Relaxed structures from a DFT study of Zr on Ru's site at the basal ⟨a⟩ edge dislocation in Ru (P63/mmc)

They can include metastable forms and reference structures, such as a clean host or a free molecule. Learned potentials proposed many of the starting structures, and made any amorphous part.

The defect in the dipole's cell (Ru743Zr), relaxed in PBEsol with the first 498 atoms held:
744
Lattice="41.8698 0 0 0.0729 25.5336 2.3305 0 0 9.3219" pbc="T T T"
Ru 9.901 5.577 0.554
Ru 4.471 1.298 0.74
Ru 15.733 1.311 0.733
Ru 7.262 1.406 0.698
Ru 10.095 1.443 0.69
Ru 12.938 1.419 0.696
Ru 4.173 5.471 0.749
Ru 16.022 5.474 0.738
Ru 7.103 5.578 0.681
Ru 13.245 5.621 0.669
Ru 40.768 1.008 0.784
Ru 1.676 1.15 0.764
Ru 18.534 1.159 0.763
Ru 32.416 4.92 0.789
Ru 26.981 4.971 0.786
Ru 35.134 4.976 0.785
Ru 24.264 5.072 0.781
Ru 37.849 5.077 0.781
Ru 21.541 5.201 0.775
Ru 40.57 5.202 0.775
Ru 1.43 5.335 0.768
Ru 18.815 5.339 0.767
Ru 8.628 3.496 1.405
Ru 11.547 3.532 1.365
Ru 0.19 3.17 1.537
Ru 20.036 3.173 1.536
Ru 2.963 3.311 1.514
Ru 17.249 3.324 1.504
Ru 5.788 3.47 1.456
Ru 14.428 3.473 1.461
Ru 31.063 7.032 1.546
Ru 25.691 7.139 1.548
Ru 28.376 7.061 1.546
Ru 33.751 7.065 1.547
Ru 36.436 7.144 1.549
Ru 36.339 11.405 1.531
Ru 38.963 11.541 1.546
Ru 36.548 2.911 1.566
Ru 22.799 3.031 1.552
Ru 39.3 3.033 1.553
Ru 23.013 7.254 1.551
Ru 39.115 7.257 1.551
Ru 20.35 7.39 1.56
Ru 41.782 7.389 1.557
Ru 2.553 7.53 1.575
Ru 17.712 7.539 1.58
Ru 5.15 7.698 1.622
Ru 15.136 7.723 1.636
Ru 20.576 11.691 1.563
Ru 41.578 11.687 1.561
Ru 2.316 11.837 1.58
Ru 17.971 11.848 1.583
Ru 4.92 11.984 1.602
Ru 15.368 11.998 1.605
Ru 7.533 12.089 1.621
Ru 10.146 12.115 1.636
Ru 12.755 12.094 1.623
Ru 41.43 16 1.55
Ru 2.19 16.139 1.56
Ru 18.112 16.15 1.561
Ru 4.835 16.262 1.568
Ru 7.493 16.35 1.574
Ru 15.468 16.273 1.569
Ru 10.153 16.38 1.577
Ru 12.812 16.356 1.575
Ru 7.663 7.888 1.708
Ru 12.62 7.874 1.74
Ru 10.159 7.818 1.769
Ru 11.422 5.6 2.842
Ru 8.68 5.588 2.918
Ru 8.665 1.425 3.028
Ru 11.523 1.447 3.008
Ru 14.332 1.374 3.049
Ru 5.598 5.536 3.048
Ru 39.378 0.937 3.123
Ru 0.287 1.079 3.105
Ru 19.927 1.083 3.104
Ru 3.072 1.224 3.084
Ru 17.135 1.235 3.081
Ru 5.876 1.366 3.051
Ru 33.775 4.941 3.117
Ru 25.622 5.018 3.114
Ru 36.492 5.023 3.114
Ru 22.904 5.135 3.109
Ru 39.209 5.138 3.109
Ru 0.062 5.268 3.103
Ru 20.179 5.269 3.102
Ru 2.804 5.402 3.094
Ru 17.424 5.408 3.087
Ru 14.637 5.551 3.055
Ru 28.409 9.181 3.082
Ru 31.069 9.156 3.08
Ru 33.728 9.185 3.083
Ru 25.753 9.265 3.088
Ru 36.386 9.271 3.089
Ru 23.11 9.389 3.096
Ru 39.031 9.393 3.096
Ru 20.483 9.535 3.108
Ru 41.662 9.532 3.106
Ru 2.405 9.682 3.123
Ru 17.877 9.694 3.126
Ru 38.906 13.695 3.076
Ru 20.646 13.848 3.094
Ru 41.514 13.845 3.095
Ru 2.259 13.991 3.11
Ru 18.035 14.002 3.112
Ru 4.883 14.128 3.126
Ru 15.413 14.139 3.127
Ru 7.516 14.218 3.138
Ru 12.781 14.225 3.141
Ru 10.149 14.255 3.145
Ru 41.309 18.143 3.099
Ru 2.106 18.274 3.105
Ru 18.208 18.285 3.106
Ru 4.784 18.389 3.108
Ru 15.529 18.399 3.109
Ru 7.47 18.469 3.11
Ru 10.157 18.503 3.111
Ru 12.845 18.476 3.11
Ru 41.029 22.362 3.119
Ru 1.918 22.499 3.104
Ru 18.419 22.509 3.104
Ru 4.67 22.621 3.091
Ru 15.664 22.633 3.09
Ru 7.418 22.709 3.08
Ru 10.166 22.745 3.076
Ru 12.916 22.717 3.08
Ru 4.992 9.849 3.151
Ru 15.295 9.866 3.158
Ru 7.577 9.971 3.202
Ru 10.145 9.992 3.228
Ru 12.716 9.982 3.209
Ru 10.095 3.496 3.707
Ru 12.965 3.523 3.729
Ru 4.374 3.387 3.818
Ru 15.847 3.402 3.819
Ru 7.219 3.535 3.766
Ru 6.004 24.78 3.836
Ru 14.339 24.794 3.835
Ru 8.776 24.852 3.818
Ru 11.563 24.857 3.816
Ru 37.924 2.969 3.89
Ru 21.42 3.101 3.875
Ru 40.679 3.101 3.876
Ru 1.574 3.241 3.858
Ru 18.645 3.248 3.851
Ru 29.719 7.038 3.877
Ru 32.407 7.041 3.877
Ru 27.032 7.095 3.877
Ru 35.094 7.098 3.878
Ru 24.351 7.192 3.88
Ru 37.776 7.198 3.88
Ru 21.679 7.32 3.885
Ru 40.451 7.322 3.884
Ru 1.236 7.458 3.894
Ru 19.028 7.463 3.896
Ru 3.858 7.61 3.922
Ru 16.419 7.627 3.931
Ru 37.652 11.47 3.869
Ru 21.881 11.614 3.884
Ru 40.271 11.614 3.884
Ru 1.012 11.762 3.901
Ru 19.273 11.769 3.903
Ru 3.618 11.914 3.922
Ru 16.671 11.926 3.925
Ru 6.225 12.043 3.942
Ru 14.065 12.057 3.946
Ru 40.121 15.926 3.873
Ru 0.873 16.07 3.886
Ru 19.427 16.079 3.886
Ru 3.511 16.205 3.895
Ru 16.792 16.215 3.895
Ru 6.163 16.311 3.901
Ru 14.141 16.321 3.902
Ru 8.823 16.374 3.906
Ru 11.482 16.376 3.906
Ru 0.649 20.329 3.881
Ru 3.369 20.455 3.876
Ru 16.955 20.466 3.876
Ru 6.086 20.557 3.871
Ru 8.803 20.618 3.868
Ru 11.521 20.618 3.868
Ru 14.239 20.567 3.871
Ru 39.541 24.381 3.892
Ru 0.451 24.524 3.873
Ru 19.899 24.53 3.872
Ru 3.228 24.663 3.855
Ru 17.116 24.674 3.852
Ru 6.408 7.809 3.983
Ru 13.884 7.835 4.021
Ru 8.841 12.116 3.961
Ru 11.449 12.112 3.962
Ru 8.9 7.882 4.086
Ru 11.399 7.853 4.086
Ru 10.269 5.571 5.209
Ru 13.051 5.58 5.301
Ru 40.768 1.008 5.445
Ru 1.677 1.151 5.426
Ru 18.533 1.158 5.423
Ru 4.471 1.296 5.399
Ru 15.732 1.314 5.398
Ru 7.263 1.408 5.362
Ru 10.099 1.441 5.35
Ru 12.938 1.415 5.354
Ru 32.417 4.917 5.449
Ru 26.981 4.971 5.446
Ru 35.133 4.976 5.447
Ru 24.264 5.072 5.442
Ru 37.85 5.078 5.442
Ru 21.542 5.2 5.436
Ru 40.57 5.203 5.437
Ru 1.424 5.335 5.429
Ru 18.805 5.34 5.428
Ru 4.2 5.466 5.408
Ru 16.055 5.485 5.403
Ru 6.974 5.611 5.356
Ru 27.08 9.217 5.416
Ru 29.738 9.161 5.411
Ru 32.398 9.161 5.412
Ru 35.058 9.222 5.416
Ru 24.429 9.324 5.422
Ru 37.711 9.328 5.423
Ru 21.794 9.461 5.431
Ru 40.349 9.462 5.431
Ru 1.101 9.605 5.444
Ru 19.177 9.613 5.447
Ru 40.21 13.77 5.416
Ru 0.951 13.918 5.433
Ru 19.341 13.926 5.434
Ru 3.57 14.062 5.449
Ru 0.77 18.21 5.434
Ru 3.444 18.335 5.437
Ru 16.87 18.346 5.438
Ru 6.126 18.435 5.439
Ru 14.188 18.442 5.44
Ru 8.813 18.493 5.441
Ru 11.502 18.498 5.441
Ru 0.54 22.431 5.442
Ru 3.295 22.563 5.428
Ru 17.041 22.574 5.428
Ru 6.044 22.671 5.416
Ru 8.793 22.734 5.408
Ru 11.54 22.739 5.406
Ru 14.29 22.681 5.415
Ru 3.703 9.761 5.466
Ru 16.585 9.782 5.469
Ru 6.28 9.925 5.505
Ru 14.003 9.938 5.516
Ru 16.725 14.076 5.45
Ru 6.198 14.183 5.463
Ru 8.833 14.246 5.474
Ru 14.098 14.19 5.466
Ru 11.465 14.251 5.474
Ru 8.864 9.995 5.552
Ru 11.425 9.997 5.553
Ru 8.654 3.524 6.037
Ru 5.778 3.46 6.131
Ru 11.563 3.492 6.06
Ru 14.411 3.491 6.104
Ru 10.173 24.868 6.145
Ru 36.549 2.911 6.227
Ru 22.8 3.03 6.213
Ru 39.301 3.033 6.214
Ru 0.189 3.17 6.199
Ru 20.034 3.174 6.195
Ru 2.968 3.313 6.171
Ru 17.253 3.323 6.17
Ru 31.063 7.032 6.207
Ru 25.691 7.139 6.209
Ru 28.375 7.061 6.207
Ru 33.75 7.065 6.208
Ru 36.436 7.144 6.209
Ru 23.013 7.254 6.212
Ru 39.115 7.258 6.212
Ru 20.35 7.39 6.219
Ru 41.782 7.389 6.219
Ru 2.556 7.528 6.234
Ru 17.717 7.541 6.242
Ru 36.338 11.404 6.192
Ru 38.963 11.541 6.207
Ru 20.576 11.691 6.224
Ru 41.578 11.687 6.222
Ru 2.316 11.837 6.241
Ru 17.971 11.849 6.244
Ru 41.43 15.999 6.211
Ru 2.19 16.139 6.221
Ru 18.112 16.15 6.222
Ru 4.835 16.262 6.229
Ru 7.493 16.349 6.235
Ru 15.468 16.273 6.23
Ru 10.152 16.38 6.238
Ru 12.812 16.356 6.235
Ru 41.158 20.264 6.215
Ru 2.01 20.394 6.209
Ru 18.316 20.404 6.209
Ru 4.727 20.509 6.204
Ru 15.597 20.52 6.204
Ru 7.445 20.594 6.2
Ru 10.162 20.626 6.198
Ru 12.879 20.6 6.2
Ru 40.931 24.453 6.213
Ru 1.84 24.595 6.194
Ru 18.507 24.604 6.193
Ru 4.617 24.726 6.174
Ru 15.727 24.736 6.174
Ru 7.388 24.823 6.159
Ru 12.949 24.831 6.153
Ru 5.148 7.696 6.282
Ru 15.139 7.734 6.302
Ru 4.92 11.984 6.263
Ru 15.369 11.998 6.266
Ru 7.533 12.088 6.28
Ru 10.145 12.115 6.297
Ru 12.755 12.094 6.286
Ru 10.139 7.82 6.431
Ru 7.669 7.877 6.381
Ru 12.633 7.89 6.387
Ru 8.727 5.606 7.514
Ru 11.46 5.591 7.553
Ru 3.073 1.223 7.745
Ru 17.135 1.237 7.741
Ru 5.872 1.363 7.715
Ru 8.673 1.441 7.674
Ru 11.529 1.432 7.689
Ru 14.325 1.382 7.705
Ru 5.578 5.539 7.727
Ru 14.614 5.551 7.693
Ru 28.409 9.181 7.743
Ru 31.068 9.156 7.74
Ru 33.728 9.184 7.744
Ru 25.753 9.266 7.749
Ru 38.906 13.695 7.737
Ru 7.418 22.709 7.742
Ru 10.167 22.744 7.737
Ru 12.915 22.716 7.74
Ru 39.378 0.937 7.785
Ru 0.286 1.079 7.766
Ru 19.926 1.083 7.765
Ru 33.775 4.941 7.779
Ru 25.622 5.018 7.775
Ru 36.492 5.023 7.775
Ru 22.904 5.135 7.77
Ru 39.209 5.138 7.77
Ru 0.06 5.268 7.764
Ru 20.178 5.269 7.763
Ru 2.807 5.401 7.752
Ru 17.427 5.41 7.752
Ru 36.386 9.271 7.75
Ru 23.109 9.389 7.757
Ru 39.031 9.393 7.757
Ru 20.483 9.535 7.768
Ru 41.662 9.532 7.768
Ru 2.405 9.682 7.783
Ru 17.878 9.694 7.788
Ru 4.992 9.846 7.812
Ru 15.296 9.871 7.82
Ru 20.646 13.849 7.755
Ru 41.515 13.844 7.756
Ru 2.259 13.991 7.771
Ru 18.035 14.002 7.772
Ru 4.883 14.127 7.786
Ru 15.413 14.14 7.789
Ru 7.516 14.219 7.8
Ru 12.781 14.225 7.801
Ru 10.149 14.255 7.806
Ru 41.309 18.143 7.761
Ru 2.105 18.275 7.767
Ru 18.207 18.285 7.767
Ru 4.785 18.389 7.769
Ru 15.53 18.399 7.77
Ru 7.469 18.47 7.771
Ru 10.158 18.503 7.772
Ru 12.845 18.476 7.771
Ru 41.028 22.362 7.781
Ru 1.919 22.499 7.765
Ru 18.419 22.508 7.765
Ru 4.671 22.622 7.751
Ru 15.664 22.633 7.752
Ru 7.572 9.978 7.861
Ru 10.147 9.992 7.889
Ru 12.711 9.979 7.872
Ru 7.233 3.523 8.403
Ru 10.09 3.501 8.373
Ru 12.978 3.547 8.415
Ru 21.419 3.101 8.536
Ru 40.678 3.101 8.538
Ru 1.576 3.241 8.517
Ru 18.647 3.249 8.515
Ru 4.365 3.387 8.488
Ru 15.836 3.402 8.469
Ru 29.719 7.039 8.538
Ru 32.407 7.04 8.538
Ru 27.032 7.094 8.539
Ru 35.094 7.1 8.539
Ru 24.351 7.193 8.541
Ru 37.776 7.197 8.541
Ru 21.679 7.32 8.545
Ru 40.451 7.322 8.545
Ru 37.652 11.469 8.53
Ru 21.881 11.613 8.545
Ru 40.271 11.614 8.545
Ru 40.12 15.926 8.534
Ru 0.873 16.071 8.547
Ru 19.428 16.078 8.547
Ru 0.649 20.33 8.542
Ru 3.37 20.455 8.537
Ru 16.956 20.466 8.537
Ru 6.086 20.557 8.532
Ru 8.803 20.615 8.529
Ru 11.521 20.622 8.529
Ru 14.238 20.566 8.532
Ru 0.45 24.524 8.534
Ru 19.899 24.531 8.533
Ru 3.229 24.663 8.515
Ru 17.116 24.675 8.513
Ru 6.003 24.781 8.498
Ru 8.778 24.85 8.479
Ru 14.338 24.793 8.495
Ru 11.565 24.858 8.479
Ru 37.923 2.969 8.551
Ru 1.237 7.458 8.554
Ru 19.03 7.463 8.559
Ru 3.858 7.607 8.583
Ru 16.42 7.631 8.595
Ru 1.012 11.762 8.562
Ru 19.273 11.769 8.564
Ru 3.618 11.912 8.583
Ru 16.671 11.928 8.587
Ru 6.224 12.047 8.604
Ru 8.841 12.112 8.62
Ru 11.449 12.118 8.625
Ru 14.064 12.053 8.607
Ru 3.511 16.204 8.556
Ru 16.792 16.216 8.557
Ru 6.163 16.312 8.562
Ru 14.141 16.32 8.564
Ru 8.823 16.373 8.567
Ru 11.483 16.377 8.567
Ru 39.541 24.382 8.554
Ru 6.411 7.811 8.66
Ru 13.888 7.837 8.66
Ru 8.905 7.877 8.739
Ru 11.405 7.865 8.753
Ru 27.08 9.218 10.076
Ru 29.738 9.159 10.072
Ru 32.398 9.162 10.073
Ru 35.058 9.221 10.077
Ru 24.429 9.323 10.083
Ru 37.71 9.328 10.084
Ru 21.794 9.461 10.093
Ru 40.349 9.461 10.092
Ru 1.102 9.605 10.105
Ru 19.177 9.613 10.107
Ru 3.701 9.763 10.126
Ru 16.581 9.779 10.133
Ru 40.21 13.77 10.077
Ru 0.951 13.918 10.094
Ru 19.341 13.926 10.095
Ru 3.57 14.063 10.11
Ru 16.725 14.075 10.112
Ru 6.198 14.181 10.124
Ru 8.833 14.248 10.134
Ru 11.465 14.249 10.136
Ru 14.098 14.192 10.126
Ru 0.77 18.21 10.094
Ru 3.444 18.335 10.098
Ru 16.87 18.346 10.099
Ru 6.126 18.434 10.101
Ru 14.188 18.444 10.101
Ru 8.813 18.495 10.102
Ru 11.502 18.497 10.102
Ru 0.54 22.431 10.102
Ru 3.295 22.563 10.089
Ru 17.041 22.575 10.089
Ru 6.044 22.671 10.077
Ru 8.793 22.735 10.068
Ru 11.541 22.739 10.069
Ru 14.289 22.68 10.076
Ru 6.283 9.923 10.167
Ru 14.004 9.938 10.177
Ru 8.863 10.001 10.21
Ru 11.424 9.991 10.218
Ru 4.617 24.724 10.837
Ru 15.725 24.739 10.833
Ru 7.392 24.823 10.816
Ru 12.953 24.833 10.817
Ru 10.167 24.869 10.807
Ru 41.159 20.264 10.876
Ru 2.01 20.394 10.87
Ru 18.316 20.404 10.87
Ru 4.728 20.509 10.865
Ru 15.597 20.52 10.865
Ru 7.445 20.593 10.861
Ru 10.162 20.626 10.859
Ru 12.88 20.6 10.861
Ru 40.932 24.453 10.874
Ru 1.84 24.595 10.855
Ru 18.506 24.604 10.854
Ru 29.665 0.641 0.815
Ru 26.896 0.724 0.81
Ru 32.449 0.674 0.816
Ru 35.226 0.764 0.809
Ru 24.105 0.864 0.797
Ru 38 0.879 0.797
Ru 21.319 1.011 0.782
Ru 29.699 4.911 0.783
Ru 28.434 11.301 1.523
Ru 31.071 11.271 1.52
Ru 33.709 11.31 1.526
Ru 25.803 11.392 1.535
Ru 23.183 11.535 1.548
Ru 28.483 15.527 1.481
Ru 31.063 15.496 1.474
Ru 33.636 15.566 1.5
Ru 25.912 15.665 1.513
Ru 36.212 15.711 1.526
Ru 23.334 15.844 1.54
Ru 38.809 15.855 1.54
Ru 28.311 2.803 1.567
Ru 31.052 2.778 1.569
Ru 33.8 2.826 1.567
Ru 25.562 2.898 1.56
Ru 20.732 16.003 1.552
Ru 31.07 13.39 3.045
Ru 28.561 17.59 3.005
Ru 31.011 17.59 2.968
Ru 33.511 17.689 3.017
Ru 26.061 17.818 3.033
Ru 31.055 0.647 3.149
Ru 28.288 0.674 3.145
Ru 33.84 0.717 3.142
Ru 25.5 0.79 3.133
Ru 36.614 0.82 3.134
Ru 22.712 0.938 3.119
Ru 28.342 4.931 3.114
Ru 31.056 4.903 3.115
Ru 28.453 13.419 3.051
Ru 33.688 13.445 3.054
Ru 25.841 13.53 3.06
Ru 36.296 13.559 3.065
Ru 23.245 13.689 3.079
Ru 36.048 17.865 3.069
Ru 23.49 17.999 3.086
Ru 38.662 18.003 3.09
Ru 20.863 18.149 3.098
Ru 23.949 22.221 3.134
Ru 38.282 22.229 3.13
Ru 21.176 22.37 3.116
Ru 32.666 21.992 3.186
Ru 26.788 22.05 3.172
Ru 35.505 22.104 3.159
Ru 29.714 21.948 3.275
Ru 29.778 15.488 3.808
Ru 32.347 15.512 3.812
Ru 27.194 15.568 3.827
Ru 34.925 15.633 3.847
Ru 26.938 2.844 3.894
Ru 29.683 2.78 3.901
Ru 32.425 2.795 3.9
Ru 35.176 2.869 3.895
Ru 24.183 2.962 3.885
Ru 27.117 11.336 3.859
Ru 29.753 11.276 3.854
Ru 32.391 11.284 3.854
Ru 35.025 11.356 3.861
Ru 24.491 11.46 3.872
Ru 24.624 15.756 3.862
Ru 37.509 15.782 3.864
Ru 22.036 15.925 3.876
Ru 34.294 19.967 3.942
Ru 25.139 20.061 3.901
Ru 37.087 20.071 3.901
Ru 22.387 20.202 3.888
Ru 39.808 20.194 3.889
Ru 19.671 20.339 3.882
Ru 28.3 24.081 3.937
Ru 31.162 24.072 3.923
Ru 33.981 24.135 3.919
Ru 25.488 24.222 3.901
Ru 36.776 24.259 3.904
Ru 22.682 24.385 3.886
Ru 27.864 19.859 3.992
Ru 31.55 19.857 4.059
Ru 32.266 17.606 5.3
Ru 27.302 17.675 5.33
Ru 29.768 17.678 5.27
Ru 21.318 1.011 5.443
Ru 29.699 4.909 5.446
Ru 29.762 13.399 5.379
Ru 32.38 13.41 5.382
Ru 27.145 13.467 5.389
Ru 34.992 13.498 5.391
Ru 24.542 13.606 5.4
Ru 37.598 13.628 5.404
Ru 21.945 13.769 5.418
Ru 34.767 17.777 5.375
Ru 24.78 17.913 5.398
Ru 37.352 17.936 5.411
Ru 22.178 18.077 5.424
Ru 39.982 18.07 5.428
Ru 19.536 18.218 5.433
Ru 19.793 22.441 5.44
Ru 29.67 0.65 5.476
Ru 26.891 0.725 5.463
Ru 32.447 0.677 5.477
Ru 35.228 0.769 5.466
Ru 24.105 0.865 5.456
Ru 38.001 0.879 5.458
Ru 31.233 21.975 5.532
Ru 34.098 22.047 5.51
Ru 25.351 22.145 5.477
Ru 36.898 22.166 5.47
Ru 22.562 22.295 5.456
Ru 39.662 22.295 5.454
Ru 28.265 21.917 5.551
Ru 28.488 15.535 6.135
Ru 31.056 15.506 6.13
Ru 28.31 2.803 6.229
Ru 31.053 2.778 6.231
Ru 33.8 2.827 6.229
Ru 25.562 2.9 6.221
Ru 28.435 11.302 6.186
Ru 31.071 11.272 6.183
Ru 33.708 11.314 6.188
Ru 25.803 11.394 6.197
Ru 23.183 11.535 6.209
Ru 33.636 15.564 6.167
Ru 25.906 15.658 6.183
Ru 36.214 15.708 6.187
Ru 23.333 15.843 6.199
Ru 38.809 15.854 6.201
Ru 20.731 16.004 6.214
Ru 35.718 20.012 6.241
Ru 23.765 20.133 6.222
Ru 38.444 20.133 6.223
Ru 21.025 20.272 6.215
Ru 26.908 24.133 6.239
Ru 35.384 24.199 6.241
Ru 24.079 24.307 6.224
Ru 38.165 24.322 6.227
Ru 21.29 24.459 6.209
Ru 26.492 19.97 6.257
Ru 32.81 19.953 6.312
Ru 29.731 24.032 6.276
Ru 32.576 24.096 6.254
Ru 30.041 19.886 6.438
Ru 28.576 17.648 7.599
Ru 31.001 17.621 7.612
Ru 28.452 13.427 7.71
Ru 31.071 13.401 7.707
Ru 33.687 13.445 7.717
Ru 25.844 13.536 7.726
Ru 36.295 13.561 7.727
Ru 23.246 13.688 7.74
Ru 33.509 17.693 7.673
Ru 26.056 17.818 7.713
Ru 36.048 17.868 7.729
Ru 23.492 17.998 7.745
Ru 31.055 0.644 7.808
Ru 28.284 0.67 7.802
Ru 33.843 0.721 7.804
Ru 25.495 0.797 7.793
Ru 36.615 0.821 7.795
Ru 22.712 0.939 7.78
Ru 28.343 4.93 7.776
Ru 31.055 4.906 7.777
Ru 38.661 18.003 7.752
Ru 20.862 18.149 7.759
Ru 26.765 22.061 7.823
Ru 35.507 22.105 7.815
Ru 23.954 22.223 7.798
Ru 38.283 22.23 7.791
Ru 21.174 22.37 7.776
Ru 29.721 21.907 7.942
Ru 32.68 22.031 7.862
Ru 24.182 2.962 8.547
Ru 27.118 11.338 8.52
Ru 29.752 11.279 8.512
Ru 32.39 11.283 8.514
Ru 35.025 11.357 8.522
Ru 24.492 11.461 8.532
Ru 29.772 15.5 8.453
Ru 32.349 15.518 8.48
Ru 27.199 15.595 8.49
Ru 34.922 15.639 8.508
Ru 24.627 15.758 8.524
Ru 37.509 15.781 8.526
Ru 22.036 15.926 8.538
Ru 22.385 20.202 8.548
Ru 39.808 20.194 8.55
Ru 19.671 20.339 8.543
Ru 22.682 24.385 8.547
Ru 26.938 2.845 8.557
Ru 29.682 2.771 8.562
Ru 32.425 2.796 8.562
Ru 35.177 2.868 8.557
Ru 27.868 19.866 8.567
Ru 31.567 19.863 8.649
Ru 34.302 19.972 8.588
Ru 25.143 20.063 8.568
Ru 37.089 20.073 8.563
Ru 28.314 24.092 8.573
Ru 31.14 24.055 8.586
Ru 25.482 24.232 8.562
Ru 33.992 24.154 8.58
Ru 36.775 24.26 8.563
Ru 29.788 17.587 9.891
Ru 29.762 13.395 10.037
Ru 32.38 13.411 10.043
Ru 27.146 13.468 10.047
Ru 32.243 17.647 9.978
Ru 27.324 17.708 10.021
Ru 34.767 17.786 10.03
Ru 34.993 13.497 10.052
Ru 24.543 13.607 10.062
Ru 37.597 13.628 10.065
Ru 21.945 13.768 10.078
Ru 24.786 17.914 10.056
Ru 37.35 17.938 10.074
Ru 22.178 18.076 10.084
Ru 39.981 18.07 10.088
Ru 19.537 18.218 10.095
Ru 25.362 22.15 10.144
Ru 36.904 22.166 10.133
Ru 22.554 22.297 10.114
Ru 39.661 22.295 10.114
Ru 19.795 22.44 10.102
Ru 28.158 22.008 10.16
Ru 31.295 21.988 10.195
Ru 34.099 22.059 10.165
Ru 26.518 19.981 10.919
Ru 35.702 20.02 10.9
Ru 23.756 20.132 10.881
Ru 38.451 20.132 10.885
Ru 21.03 20.271 10.876
Ru 29.729 24.016 10.93
Ru 32.589 24.111 10.926
Ru 26.889 24.165 10.913
Ru 35.387 24.2 10.903
Ru 24.077 24.308 10.884
Ru 38.166 24.322 10.888
Ru 21.289 24.459 10.87
Zr 29.697 19.913 11.031
Ru 32.959 19.904 10.972
